Relaxed surfaces of VCr2C (Cmcm)

Miller indices refer to the conventional cell with roughly a = 2.9 Å, b = 8.4 Å, c = 6.6 Å. A slab's termination, or an adsorbate's site, needn't be the most stable one. Unless it was free, the lattice is the bulk crystal's, which may come from another functional.

A (010) slab with N added as an adsorbate (8 C, 16 Cr, 1 N and 8 V atoms), relaxed in RPBE with the first 16 atoms held:
33
Lattice="5.8132 0 0 0 6.6394 0 0 0 22.0454" pbc="T T F"
V 0 4.98 6.168
V 2.907 4.98 6.168
Cr 1.453 0.463 6.788
Cr 4.36 0.463 6.788
Cr 1.453 2.857 6.788
Cr 4.36 2.857 6.788
C 0 1.66 7.695
C 2.907 1.66 7.695
C 1.453 4.98 7.726
C 4.36 4.98 7.726
Cr 0 3.666 8.481
Cr 2.907 3.666 8.481
Cr 0 6.293 8.481
Cr 2.907 6.293 8.481
V 1.453 1.66 9.345
V 4.36 1.66 9.345
V 1.453 4.996 10.211
V 4.36 4.991 10.178
Cr 0.021 0.351 11.1
Cr 2.885 0.351 11.1
Cr 2.93 2.983 11.065
Cr 5.79 2.983 11.065
C 1.453 1.726 11.682
C 4.36 1.654 11.803
C 2.918 4.979 11.847
C 5.802 4.979 11.847
Cr 1.453 3.752 12.728
Cr 4.36 6.211 12.727
Cr 4.36 3.797 12.759
Cr 1.453 6.018 12.886
V 0.056 1.619 13.418
V 2.851 1.619 13.418
N 1.453 0.707 14.252

A (041) slab with N added as an adsorbate (16 C, 32 Cr, 1 N and 16 V atoms), relaxed in RPBE with the first 34 atoms held:
65
Lattice="5.8132 0 0 1.4533 13.9372 0 0 0 21.9933" pbc="T T F"
Cr 1.453 11.843 6.039
Cr 4.36 11.843 6.039
C 2.907 0.569 6.685
C 5.813 0.569 6.685
Cr 1.453 1.852 6.65
Cr 4.36 1.852 6.65
V 2.907 7.525 6.827
V 5.813 7.525 6.827
Cr 1.453 9.737 6.775
Cr 4.36 9.737 6.775
V 2.907 4.042 6.901
V 5.813 4.042 6.901
C 2.907 11.162 7.299
C 5.813 11.162 7.299
Cr 2.907 13.301 7.313
Cr 5.813 13.301 7.313
Cr 1.453 5.76 7.961
Cr 4.36 5.76 7.961
C 1.453 8.002 8.335
C 4.36 8.002 8.335
Cr 2.907 9.484 8.632
Cr 5.813 9.484 8.632
V 2.907 1.14 8.776
V 5.813 1.14 8.776
Cr 1.453 3.295 8.792
Cr 4.36 3.295 8.792
V 1.453 11.681 8.84
V 4.36 11.681 8.84
C 2.907 4.774 9.116
C 5.813 4.774 9.116
Cr 2.907 6.977 9.448
Cr 5.813 6.977 9.448
Cr 2.907 13.388 10.045
Cr 5.813 13.388 10.045
C 1.462 1.714 10.354
C 4.352 1.714 10.354
V 1.452 5.328 10.666
V 4.36 5.326 10.665
V 1.454 8.691 10.673
V 4.36 8.696 10.671
Cr 2.907 3.17 10.825
Cr 5.814 3.164 10.793
Cr 2.91 10.93 10.919
Cr 5.81 10.93 10.919
C 1.453 12.372 11.175
C 4.36 12.429 11.256
Cr 5.813 0.659 11.388
Cr 2.907 0.685 11.501
Cr 2.909 7.017 12.198
Cr 5.811 7.017 12.196
C 2.911 9.19 12.211
C 5.809 9.19 12.211
Cr 2.905 4.46 12.748
Cr 5.814 4.456 12.73
Cr 1.453 10.616 12.739
Cr 4.359 10.642 12.743
V 2.816 12.983 12.741
V 5.905 12.983 12.741
V 1.386 2.001 12.785
V 4.427 2 12.785
C 1.452 5.772 12.762
C 4.36 5.768 12.761
N 5.813 0.542 13.355
Cr 1.453 8.514 13.462
Cr 4.36 8.531 13.467

A (041) slab with N added as an adsorbate (16 C, 32 Cr, 1 N and 16 V atoms), relaxed in RPBE with the first 34 atoms held:
65
Lattice="5.8132 0 0 1.4533 13.9372 0 0 0 21.9933" pbc="T T F"
Cr 1.453 11.843 6.039
Cr 4.36 11.843 6.039
C 2.907 0.569 6.685
C 5.813 0.569 6.685
Cr 1.453 1.852 6.65
Cr 4.36 1.852 6.65
V 2.907 7.525 6.827
V 5.813 7.525 6.827
Cr 1.453 9.737 6.775
Cr 4.36 9.737 6.775
V 2.907 4.042 6.901
V 5.813 4.042 6.901
C 2.907 11.162 7.299
C 5.813 11.162 7.299
Cr 2.907 13.301 7.313
Cr 5.813 13.301 7.313
Cr 1.453 5.76 7.961
Cr 4.36 5.76 7.961
C 1.453 8.002 8.335
C 4.36 8.002 8.335
Cr 2.907 9.484 8.632
Cr 5.813 9.484 8.632
V 2.907 1.14 8.776
V 5.813 1.14 8.776
Cr 1.453 3.295 8.792
Cr 4.36 3.295 8.792
V 1.453 11.681 8.84
V 4.36 11.681 8.84
C 2.907 4.774 9.116
C 5.813 4.774 9.116
Cr 2.907 6.977 9.448
Cr 5.813 6.977 9.448
Cr 2.907 13.388 10.045
Cr 5.813 13.388 10.045
C 1.456 1.677 10.396
C 4.358 1.677 10.396
Cr 5.814 3.153 10.732
V 1.446 5.312 10.685
V 4.367 5.313 10.685
V 1.452 8.68 10.654
V 4.361 8.681 10.655
Cr 2.907 3.147 10.773
Cr 2.904 10.879 10.861
Cr 5.815 10.88 10.861
C 4.36 12.35 11.153
C 1.453 12.361 11.158
Cr 2.907 0.629 11.513
Cr 5.813 0.649 11.522
Cr 2.907 7.049 12.179
Cr 5.813 7.053 12.173
C 2.907 9.195 12.196
C 5.813 9.193 12.191
Cr 2.906 4.521 12.714
Cr 1.453 10.622 12.721
Cr 4.36 10.624 12.72
V 2.909 12.824 12.669
V 5.81 12.826 12.669
V 1.373 2.224 12.764
V 4.44 2.224 12.763
C 1.453 5.831 12.77
C 4.36 5.831 12.77
Cr 5.813 4.567 12.892
Cr 1.452 8.525 13.455
Cr 4.361 8.526 13.456
N 5.813 2.917 13.812

A (021) slab with N added as an adsorbate (12 C, 24 Cr, 1 N and 12 V atoms), relaxed in RPBE with the first 32 atoms held:
49
Lattice="5.8132 0 0 1.4533 7.874 0 0 0 24.31" pbc="T T F"
V 2.907 0.144 6.232
V 5.813 0.144 6.232
Cr 2.907 5.857 6.464
Cr 5.813 5.857 6.464
Cr 1.453 2.056 6.783
Cr 4.36 2.056 6.783
C 1.453 4.605 6.838
C 4.36 4.605 6.838
Cr 2.907 3.674 7.801
Cr 5.813 3.674 7.801
C 2.907 1.481 8.141
C 5.813 1.481 8.141
Cr 2.907 7.83 8.217
Cr 5.813 7.83 8.217
V 1.453 5.743 8.685
V 4.36 5.743 8.685
V 1.453 2.389 9.555
V 4.36 2.389 9.555
Cr 2.907 0.25 10.071
Cr 5.813 0.25 10.071
C 2.907 6.628 10.12
C 5.813 6.628 10.12
Cr 2.907 4.386 10.371
Cr 5.813 4.386 10.371
Cr 1.453 5.944 11.439
Cr 4.36 5.944 11.439
Cr 2.907 2.207 11.739
Cr 5.813 2.207 11.739
C 1.453 3.703 11.69
C 4.36 3.703 11.69
V 1.453 0.068 12.255
V 4.36 0.068 12.255
V 2.902 4.587 13.101
V 5.818 4.586 13.101
Cr 1.454 2.516 13.619
Cr 4.359 2.497 13.644
C 2.91 0.99 13.673
C 5.811 0.983 13.672
Cr 1.451 6.629 13.999
Cr 4.361 6.629 13.998
Cr 1.455 0.338 14.987
Cr 4.36 0.341 15.008
C 2.904 5.687 14.952
C 5.815 5.684 14.952
Cr 4.356 4.404 15.246
Cr 1.456 4.471 15.399
V 2.841 2.226 15.771
V 5.879 2.224 15.762
N 1.45 3.054 16.684

A (021) slab with N added as an adsorbate (12 C, 24 Cr, 1 N and 12 V atoms), relaxed in RPBE with the first 32 atoms held:
49
Lattice="5.8132 0 0 1.4533 7.874 0 0 0 24.31" pbc="T T F"
V 2.907 0.144 6.232
V 5.813 0.144 6.232
Cr 2.907 5.857 6.464
Cr 5.813 5.857 6.464
Cr 1.453 2.056 6.783
Cr 4.36 2.056 6.783
C 1.453 4.605 6.838
C 4.36 4.605 6.838
Cr 2.907 3.674 7.801
Cr 5.813 3.674 7.801
C 2.907 1.481 8.141
C 5.813 1.481 8.141
Cr 2.907 7.83 8.217
Cr 5.813 7.83 8.217
V 1.453 5.743 8.685
V 4.36 5.743 8.685
V 1.453 2.389 9.555
V 4.36 2.389 9.555
Cr 2.907 0.25 10.071
Cr 5.813 0.25 10.071
C 2.907 6.628 10.12
C 5.813 6.628 10.12
Cr 2.907 4.386 10.371
Cr 5.813 4.386 10.371
Cr 1.453 5.944 11.439
Cr 4.36 5.944 11.439
Cr 2.907 2.207 11.739
Cr 5.813 2.207 11.739
C 1.453 3.703 11.69
C 4.36 3.703 11.69
V 1.453 0.068 12.255
V 4.36 0.068 12.255
V 2.907 4.587 13.114
V 5.813 4.589 13.115
Cr 1.453 2.494 13.622
Cr 4.36 2.528 13.619
C 2.907 0.984 13.674
C 5.813 0.986 13.674
Cr 1.449 6.648 13.997
Cr 4.364 6.649 13.994
Cr 1.453 0.345 15.008
Cr 4.361 0.389 14.978
C 2.908 5.723 14.958
C 5.811 5.73 14.973
Cr 1.452 4.476 15.309
Cr 4.361 4.492 15.348
V 2.868 2.283 15.726
V 5.851 2.283 15.727
N 1.453 1.456 16.598

A (010) slab with H added as an adsorbate (18 C, 36 Cr, 1 H and 18 V atoms), relaxed in r2SCAN with the first 36 atoms held:
73
Lattice="2.883 6.5686 0 -8.649 0 0 0 0 26.1393" pbc="T T F"
V -5.766 4.926 6.179
V -2.883 4.926 6.179
V 0 4.926 6.179
Cr -7.207 0.441 6.791
Cr -4.324 0.441 6.791
Cr -1.441 0.441 6.791
Cr -7.207 2.844 6.791
Cr -4.324 2.844 6.791
Cr -1.441 2.844 6.791
C -5.766 1.642 7.669
C -2.883 1.642 7.669
C 0 1.642 7.669
C -4.324 4.926 7.723
C -1.441 4.926 7.723
C 1.441 4.926 7.723
Cr -5.766 3.623 8.469
Cr -2.883 3.623 8.469
Cr 0 3.623 8.469
Cr -5.766 6.229 8.469
Cr -2.883 6.229 8.469
Cr 0 6.229 8.469
V -7.207 1.642 9.302
V -4.324 1.642 9.302
V -1.441 1.642 9.302
V -4.324 4.926 10.158
V -1.441 4.926 10.158
V 1.441 4.926 10.158
Cr -5.766 0.379 10.998
Cr -2.883 0.379 10.998
Cr 0 0.379 10.998
Cr -5.766 2.905 10.998
Cr -2.883 2.905 10.998
Cr 0 2.905 10.998
C -7.207 1.642 11.744
C -4.324 1.642 11.744
C -1.441 1.642 11.744
C -5.766 4.927 11.894
C -2.883 4.927 11.894
C 0 4.927 11.896
Cr -4.324 3.663 12.641
Cr -1.441 3.663 12.642
Cr 1.442 3.663 12.642
Cr -4.324 6.19 12.644
Cr -1.441 6.189 12.643
Cr 1.441 6.19 12.645
V -5.767 1.644 13.483
V -2.883 1.646 13.482
V 0.001 1.641 13.482
V -5.766 4.923 14.331
V -2.882 4.922 14.328
V -0.001 4.916 14.344
Cr -7.201 0.334 15.169
Cr -4.323 0.334 15.168
Cr -1.449 0.331 15.172
Cr -7.214 2.947 15.17
Cr -4.326 2.944 15.169
Cr -1.434 2.945 15.168
C -5.766 1.64 15.9
C -2.883 1.642 15.9
C 0 1.629 15.861
C -4.325 4.925 15.963
C -1.44 4.919 15.966
C 1.44 4.918 15.963
Cr -5.766 3.732 16.844
Cr -2.881 3.723 16.84
Cr -5.769 6.114 16.848
Cr -2.89 6.122 16.842
Cr 0 3.772 16.907
Cr 0.006 6.126 16.856
V -4.325 1.639 17.444
V -7.213 1.659 17.442
V -1.435 1.661 17.443
H 0.001 2.63 18.302

A (010) slab with H added as an adsorbate (18 C, 36 Cr, 1 H and 18 V atoms), relaxed in r2SCAN with the first 36 atoms held:
73
Lattice="2.883 6.5686 0 -8.649 0 0 0 0 26.1393" pbc="T T F"
V -5.766 4.926 6.179
V -2.883 4.926 6.179
V 0 4.926 6.179
Cr -7.207 0.441 6.791
Cr -4.324 0.441 6.791
Cr -1.441 0.441 6.791
Cr -7.207 2.844 6.791
Cr -4.324 2.844 6.791
Cr -1.441 2.844 6.791
C -5.766 1.642 7.669
C -2.883 1.642 7.669
C 0 1.642 7.669
C -4.324 4.926 7.723
C -1.441 4.926 7.723
C 1.441 4.926 7.723
Cr -5.766 3.623 8.469
Cr -2.883 3.623 8.469
Cr 0 3.623 8.469
Cr -5.766 6.229 8.469
Cr -2.883 6.229 8.469
Cr 0 6.229 8.469
V -7.207 1.642 9.302
V -4.324 1.642 9.302
V -1.441 1.642 9.302
V -4.324 4.926 10.158
V -1.441 4.926 10.158
V 1.441 4.926 10.158
Cr -5.766 0.379 10.998
Cr -2.883 0.379 10.998
Cr 0 0.379 10.998
Cr -5.766 2.905 10.998
Cr -2.883 2.905 10.998
Cr 0 2.905 10.998
C -7.207 1.642 11.744
C -4.324 1.642 11.744
C -1.441 1.642 11.744
C -5.765 4.928 11.896
C -2.883 4.926 11.894
C -0.001 4.928 11.895
Cr -4.323 3.662 12.643
Cr -1.442 3.662 12.643
Cr 1.442 3.664 12.64
Cr -4.323 6.189 12.644
Cr -1.442 6.188 12.644
Cr 1.44 6.19 12.644
V -5.768 1.642 13.484
V 0.003 1.643 13.482
V -2.885 1.651 13.48
V -5.764 4.916 14.337
V -2.883 4.914 14.338
V -0.002 4.917 14.335
Cr -7.208 0.326 15.164
Cr -4.326 0.328 15.166
Cr -1.439 0.336 15.162
Cr -7.207 2.941 15.16
Cr -4.338 2.941 15.18
Cr -1.43 2.943 15.178
C -5.768 1.63 15.894
C -2.884 1.639 15.889
C 0.003 1.639 15.891
C 1.44 4.933 15.945
C -4.322 4.915 15.976
C -1.441 4.915 15.978
Cr -2.883 3.692 16.849
Cr -0.003 6.147 16.84
Cr -5.789 3.771 16.88
Cr 0.024 3.769 16.877
Cr -5.761 6.13 16.852
Cr -2.886 6.114 16.855
V -7.205 1.614 17.431
V -4.318 1.631 17.446
V -1.45 1.635 17.445
H 1.439 3.335 18.072

A (010) slab with N added as an adsorbate (18 C, 36 Cr, 1 N and 18 V atoms), relaxed in r2SCAN with the first 36 atoms held:
73
Lattice="2.883 6.5686 0 -8.649 0 0 0 0 26.1393" pbc="T T F"
V -5.766 4.926 6.179
V -2.883 4.926 6.179
V 0 4.926 6.179
Cr -7.207 0.441 6.791
Cr -4.324 0.441 6.791
Cr -1.441 0.441 6.791
Cr -7.207 2.844 6.791
Cr -4.324 2.844 6.791
Cr -1.441 2.844 6.791
C -5.766 1.642 7.669
C -2.883 1.642 7.669
C 0 1.642 7.669
C -4.324 4.926 7.723
C -1.441 4.926 7.723
C 1.441 4.926 7.723
Cr -5.766 3.623 8.469
Cr -2.883 3.623 8.469
Cr 0 3.623 8.469
Cr -5.766 6.229 8.469
Cr -2.883 6.229 8.469
Cr 0 6.229 8.469
V -7.207 1.642 9.302
V -4.324 1.642 9.302
V -1.441 1.642 9.302
V -4.324 4.926 10.158
V -1.441 4.926 10.158
V 1.441 4.926 10.158
Cr -5.766 0.379 10.998
Cr -2.883 0.379 10.998
Cr 0 0.379 10.998
Cr -5.766 2.905 10.998
Cr -2.883 2.905 10.998
Cr 0 2.905 10.998
C -7.207 1.642 11.744
C -4.324 1.642 11.744
C -1.441 1.642 11.744
C -5.768 4.926 11.894
C -2.882 4.926 11.892
C 0.001 4.927 11.897
Cr -4.324 3.661 12.644
Cr -1.44 3.664 12.647
Cr 1.44 3.662 12.645
Cr -4.326 6.191 12.639
Cr -1.44 6.195 12.648
Cr 1.441 6.196 12.647
V -5.762 1.632 13.476
V -2.884 1.638 13.474
V -0.002 1.634 13.469
V -5.773 4.938 14.321
V -2.882 4.953 14.318
V 0.002 4.939 14.352
Cr -7.206 0.345 15.17
Cr -1.483 0.341 15.206
Cr -4.286 0.35 15.208
Cr -7.209 2.945 15.161
Cr -4.35 2.968 15.166
Cr -1.42 2.956 15.163
C -2.884 1.732 15.786
C -0.002 1.628 15.887
C -5.768 1.653 15.901
C -4.333 4.936 15.96
C -1.44 4.929 15.96
C 1.447 4.915 15.966
Cr -5.763 3.738 16.848
Cr -2.881 3.756 16.809
Cr -5.759 6.151 16.83
Cr -2.908 6.154 16.823
Cr -0.004 3.669 16.851
Cr 0.008 5.92 17
V -4.264 1.603 17.485
V -1.503 1.588 17.494
V -7.21 1.661 17.455
N -2.894 0.692 18.315

A (041) slab (10 C, 20 Cr and 10 V atoms), relaxed in r2SCAN:
40
Lattice="2.883 0 0 1.4415 13.782 0 0 0 23.8636" pbc="T T F"
Cr 1.441 11.656 7.257
C 2.883 0.529 7.879
Cr 1.441 1.807 7.864
Cr 1.441 9.583 8.019
V 2.883 7.404 8.079
V 2.883 3.965 8.155
C 2.883 11.001 8.508
Cr 2.883 13.117 8.504
Cr 1.441 5.68 9.211
C 1.441 7.901 9.586
Cr 2.883 9.358 9.849
V 2.883 1.09 9.941
Cr 1.441 3.238 10.002
V 1.441 11.537 10.034
C 2.883 4.702 10.355
Cr 2.883 6.884 10.662
Cr 2.883 13.207 11.218
C 1.441 1.611 11.545
Cr 2.883 3.043 11.849
V 1.441 8.627 11.878
V 1.441 5.19 11.986
Cr 2.883 10.775 12.014
C 1.441 12.206 12.318
Cr 2.883 0.611 12.646
Cr 2.883 6.933 13.202
C 2.883 9.116 13.508
V 1.441 2.281 13.83
Cr 1.441 10.579 13.861
V 2.883 12.728 13.922
Cr 2.883 4.459 14.014
C 1.441 5.917 14.277
Cr 1.441 8.137 14.652
Cr 2.883 0.701 15.359
C 2.883 2.817 15.355
V 2.883 9.853 15.709
Cr 1.441 4.235 15.845
V 2.883 6.414 15.785
Cr 1.441 12.01 15.999
C 2.883 13.288 15.984
Cr 1.441 2.162 16.606

A (041) slab with H added as an adsorbate (30 C, 60 Cr, 1 H and 30 V atoms), relaxed in r2SCAN with the first 60 atoms held:
121
Lattice="8.649 0 0 1.4415 13.782 0 0 0 23.8636" pbc="T T F"
Cr 1.441 11.656 6.007
Cr 4.324 11.656 6.007
Cr 7.207 11.656 6.007
C 2.883 0.529 6.629
C 5.766 0.529 6.629
C 8.649 0.529 6.629
Cr 1.441 1.807 6.614
Cr 4.324 1.807 6.614
Cr 7.207 1.807 6.614
V 2.883 7.404 6.829
V 5.766 7.404 6.829
V 8.649 7.404 6.829
Cr 1.441 9.583 6.769
Cr 4.324 9.583 6.769
Cr 7.207 9.583 6.769
V 2.883 3.965 6.905
V 5.766 3.965 6.905
V 8.649 3.965 6.905
C 2.883 11.001 7.258
C 5.766 11.001 7.258
C 8.649 11.001 7.258
Cr 2.883 13.117 7.254
Cr 5.766 13.117 7.254
Cr 8.649 13.117 7.254
Cr 1.441 5.68 7.961
Cr 4.324 5.68 7.961
Cr 7.207 5.68 7.961
C 1.441 7.901 8.336
C 4.324 7.901 8.336
C 7.207 7.901 8.336
Cr 2.883 9.358 8.599
Cr 5.766 9.358 8.599
Cr 8.649 9.358 8.599
V 2.883 1.09 8.691
V 5.766 1.09 8.691
V 8.649 1.09 8.691
Cr 1.441 3.238 8.752
Cr 4.324 3.238 8.752
Cr 7.207 3.238 8.752
V 1.441 11.537 8.784
V 4.324 11.537 8.784
V 7.207 11.537 8.784
C 2.883 4.702 9.105
C 5.766 4.702 9.105
C 8.649 4.702 9.105
Cr 2.883 6.884 9.412
Cr 5.766 6.884 9.412
Cr 8.649 6.884 9.412
Cr 2.883 13.207 9.968
Cr 5.766 13.207 9.968
Cr 8.649 13.207 9.968
C 1.441 1.611 10.295
C 4.324 1.611 10.295
C 7.207 1.611 10.295
Cr 2.883 3.043 10.599
Cr 5.766 3.043 10.599
Cr 8.649 3.043 10.599
V 1.441 8.627 10.628
V 4.324 8.627 10.628
V 7.207 8.627 10.628
V 1.441 5.191 10.733
V 4.324 5.191 10.734
V 7.207 5.191 10.735
Cr 2.885 10.775 10.762
Cr 5.766 10.778 10.763
Cr 8.647 10.775 10.762
C 1.441 12.208 11.067
C 4.324 12.209 11.071
C 7.207 12.209 11.071
Cr 2.882 0.611 11.396
Cr 5.767 0.611 11.396
Cr 8.649 0.611 11.394
Cr 5.765 6.929 11.949
Cr 2.882 6.932 11.951
Cr 8.649 6.932 11.951
C 2.886 9.114 12.26
C 5.766 9.109 12.26
C 8.647 9.114 12.26
V 1.44 2.287 12.578
V 4.325 2.285 12.575
V 7.209 2.286 12.579
Cr 1.442 10.578 12.6
Cr 4.328 10.577 12.612
Cr 7.205 10.577 12.612
V 2.879 12.72 12.681
V 5.766 12.731 12.677
V 8.653 12.72 12.681
Cr 2.883 4.461 12.76
Cr 5.765 4.462 12.761
Cr 8.648 4.461 12.761
C 1.441 5.915 13.029
C 4.323 5.917 13.029
C 7.207 5.918 13.029
Cr 1.441 8.128 13.393
Cr 4.321 8.133 13.406
Cr 7.211 8.133 13.406
Cr 2.876 0.712 14.102
Cr 5.772 0.711 14.102
Cr 8.649 0.709 14.105
C 2.883 2.825 14.101
C 5.766 2.824 14.101
C 8.649 2.822 14.107
V 2.885 9.889 14.444
V 5.766 9.872 14.444
V 8.646 9.889 14.444
V 2.882 6.411 14.537
V 5.765 6.412 14.537
V 8.65 6.413 14.537
Cr 1.441 4.245 14.594
Cr 4.324 4.239 14.595
Cr 7.208 4.241 14.596
C 2.874 13.301 14.732
C 5.766 13.314 14.732
C 8.658 13.3 14.732
Cr 1.442 12.012 14.799
Cr 4.321 12.037 14.755
Cr 7.212 12.037 14.755
Cr 4.324 2.16 15.349
Cr 1.447 2.174 15.356
Cr 7.201 2.172 15.356
H 1.441 10.469 15.623

A (041) slab with H added as an adsorbate (30 C, 60 Cr, 1 H and 30 V atoms), relaxed in r2SCAN with the first 60 atoms held:
121
Lattice="8.649 0 0 1.4415 13.782 0 0 0 23.8636" pbc="T T F"
Cr 1.441 11.656 6.007
Cr 4.324 11.656 6.007
Cr 7.207 11.656 6.007
C 2.883 0.529 6.629
C 5.766 0.529 6.629
C 8.649 0.529 6.629
Cr 1.441 1.807 6.614
Cr 4.324 1.807 6.614
Cr 7.207 1.807 6.614
V 2.883 7.404 6.829
V 5.766 7.404 6.829
V 8.649 7.404 6.829
Cr 1.441 9.583 6.769
Cr 4.324 9.583 6.769
Cr 7.207 9.583 6.769
V 2.883 3.965 6.905
V 5.766 3.965 6.905
V 8.649 3.965 6.905
C 2.883 11.001 7.258
C 5.766 11.001 7.258
C 8.649 11.001 7.258
Cr 2.883 13.117 7.254
Cr 5.766 13.117 7.254
Cr 8.649 13.117 7.254
Cr 1.441 5.68 7.961
Cr 4.324 5.68 7.961
Cr 7.207 5.68 7.961
C 1.441 7.901 8.336
C 4.324 7.901 8.336
C 7.207 7.901 8.336
Cr 2.883 9.358 8.599
Cr 5.766 9.358 8.599
Cr 8.649 9.358 8.599
V 2.883 1.09 8.691
V 5.766 1.09 8.691
V 8.649 1.09 8.691
Cr 1.441 3.238 8.752
Cr 4.324 3.238 8.752
Cr 7.207 3.238 8.752
V 1.441 11.537 8.784
V 4.324 11.537 8.784
V 7.207 11.537 8.784
C 2.883 4.702 9.105
C 5.766 4.702 9.105
C 8.649 4.702 9.105
Cr 2.883 6.884 9.412
Cr 5.766 6.884 9.412
Cr 8.649 6.884 9.412
Cr 2.883 13.207 9.968
Cr 5.766 13.207 9.968
Cr 8.649 13.207 9.968
C 1.441 1.611 10.295
C 4.324 1.611 10.295
C 7.207 1.611 10.295
Cr 2.883 3.043 10.599
Cr 5.766 3.043 10.599
Cr 8.649 3.043 10.599
V 1.441 8.627 10.628
V 4.324 8.627 10.628
V 7.207 8.627 10.628
V 1.441 5.191 10.734
V 4.323 5.186 10.735
V 7.208 5.186 10.735
Cr 2.884 10.776 10.762
Cr 5.766 10.776 10.763
Cr 8.648 10.775 10.762
C 1.441 12.207 11.067
C 4.325 12.207 11.069
C 7.207 12.206 11.069
Cr 2.882 0.612 11.396
Cr 5.766 0.612 11.396
Cr 8.65 0.612 11.396
Cr 2.886 6.936 11.954
Cr 5.765 6.938 11.951
Cr 8.645 6.936 11.954
C 2.883 9.115 12.257
C 5.766 9.116 12.257
C 8.649 9.115 12.257
V 1.441 2.3 12.581
V 4.324 2.281 12.576
V 7.208 2.281 12.576
Cr 1.441 10.58 12.606
Cr 4.326 10.578 12.611
Cr 7.206 10.578 12.611
V 2.883 12.727 12.674
V 5.765 12.728 12.673
V 8.649 12.726 12.674
Cr 2.872 4.456 12.772
Cr 5.765 4.462 12.768
Cr 8.658 4.456 12.772
C 1.441 5.915 12.993
C 4.321 5.917 13.019
C 7.209 5.917 13.018
Cr 1.441 8.141 13.402
Cr 4.322 8.138 13.408
Cr 7.209 8.137 13.408
Cr 2.884 0.704 14.105
Cr 5.766 0.701 14.106
Cr 8.647 0.703 14.105
C 2.881 2.822 14.108
C 5.766 2.814 14.099
C 8.651 2.821 14.108
V 2.88 9.867 14.449
V 8.651 9.865 14.449
V 2.882 6.392 14.534
V 5.765 6.417 14.527
V 8.649 6.392 14.533
V 5.766 9.851 14.461
Cr 4.327 4.229 14.595
Cr 7.205 4.229 14.595
Cr 1.441 4.229 14.672
C 2.883 13.296 14.736
C 5.767 13.294 14.735
C 8.648 13.291 14.735
Cr 1.442 12.016 14.753
Cr 4.326 12.018 14.752
Cr 7.206 12.014 14.751
Cr 1.441 2.14 15.355
Cr 4.325 2.154 15.352
Cr 7.206 2.154 15.352
H 1.441 5.735 15.649

A (041) slab with H added as an adsorbate (30 C, 60 Cr, 1 H and 30 V atoms), relaxed in r2SCAN with the first 60 atoms held:
121
Lattice="8.649 0 0 1.4415 13.782 0 0 0 23.8636" pbc="T T F"
Cr 1.441 11.656 6.007
Cr 4.324 11.656 6.007
Cr 7.207 11.656 6.007
C 2.883 0.529 6.629
C 5.766 0.529 6.629
C 8.649 0.529 6.629
Cr 1.441 1.807 6.614
Cr 4.324 1.807 6.614
Cr 7.207 1.807 6.614
V 2.883 7.404 6.829
V 5.766 7.404 6.829
V 8.649 7.404 6.829
Cr 1.441 9.583 6.769
Cr 4.324 9.583 6.769
Cr 7.207 9.583 6.769
V 2.883 3.965 6.905
V 5.766 3.965 6.905
V 8.649 3.965 6.905
C 2.883 11.001 7.258
C 5.766 11.001 7.258
C 8.649 11.001 7.258
Cr 2.883 13.117 7.254
Cr 5.766 13.117 7.254
Cr 8.649 13.117 7.254
Cr 1.441 5.68 7.961
Cr 4.324 5.68 7.961
Cr 7.207 5.68 7.961
C 1.441 7.901 8.336
C 4.324 7.901 8.336
C 7.207 7.901 8.336
Cr 2.883 9.358 8.599
Cr 5.766 9.358 8.599
Cr 8.649 9.358 8.599
V 2.883 1.09 8.691
V 5.766 1.09 8.691
V 8.649 1.09 8.691
Cr 1.441 3.238 8.752
Cr 4.324 3.238 8.752
Cr 7.207 3.238 8.752
V 1.441 11.537 8.784
V 4.324 11.537 8.784
V 7.207 11.537 8.784
C 2.883 4.702 9.105
C 5.766 4.702 9.105
C 8.649 4.702 9.105
Cr 2.883 6.884 9.412
Cr 5.766 6.884 9.412
Cr 8.649 6.884 9.412
Cr 2.883 13.207 9.968
Cr 5.766 13.207 9.968
Cr 8.649 13.207 9.968
C 1.441 1.611 10.295
C 4.324 1.611 10.295
C 7.207 1.611 10.295
Cr 2.883 3.043 10.599
Cr 5.766 3.043 10.599
Cr 8.649 3.043 10.599
V 1.441 8.627 10.628
V 4.324 8.627 10.628
V 7.207 8.627 10.628
V 1.441 5.189 10.735
V 4.324 5.19 10.733
V 7.207 5.19 10.734
Cr 2.883 10.778 10.763
Cr 5.765 10.776 10.76
Cr 8.65 10.776 10.76
C 1.442 12.21 11.071
C 4.323 12.21 11.071
C 7.207 12.206 11.068
Cr 2.884 0.611 11.394
Cr 5.766 0.609 11.399
Cr 8.648 0.611 11.394
Cr 5.768 6.931 11.947
Cr 8.646 6.93 11.947
Cr 2.882 6.933 11.95
C 2.883 9.111 12.252
C 5.764 9.113 12.255
C 8.652 9.112 12.255
V 1.441 2.29 12.572
V 4.326 2.289 12.578
V 7.205 2.289 12.577
Cr 1.441 10.582 12.612
Cr 4.324 10.582 12.612
Cr 7.208 10.572 12.611
V 2.882 12.726 12.686
V 5.763 12.718 12.681
V 8.65 12.718 12.68
Cr 2.883 4.462 12.762
Cr 5.765 4.464 12.762
Cr 8.648 4.462 12.764
C 1.441 5.917 13.028
C 4.324 5.92 13.026
C 7.207 5.918 13.028
Cr 1.439 8.136 13.397
Cr 4.327 8.137 13.398
Cr 7.207 8.131 13.4
Cr 2.906 0.713 14.09
Cr 5.765 0.707 14.116
Cr 8.625 0.712 14.09
C 2.884 2.824 14.102
C 5.765 2.823 14.105
C 8.648 2.824 14.102
V 2.883 9.865 14.416
V 5.77 9.884 14.44
V 8.644 9.883 14.44
V 2.882 6.416 14.535
V 5.765 6.42 14.534
V 8.649 6.415 14.534
Cr 1.442 4.236 14.598
Cr 4.324 4.248 14.593
Cr 7.206 4.243 14.595
C 5.762 13.286 14.732
C 8.652 13.285 14.731
C 2.882 13.387 14.731
Cr 7.207 12.012 14.75
Cr 1.485 12.053 14.812
Cr 4.28 12.053 14.812
Cr 1.441 2.148 15.342
Cr 4.323 2.182 15.357
Cr 7.207 2.178 15.357
H 2.883 11.161 15.712
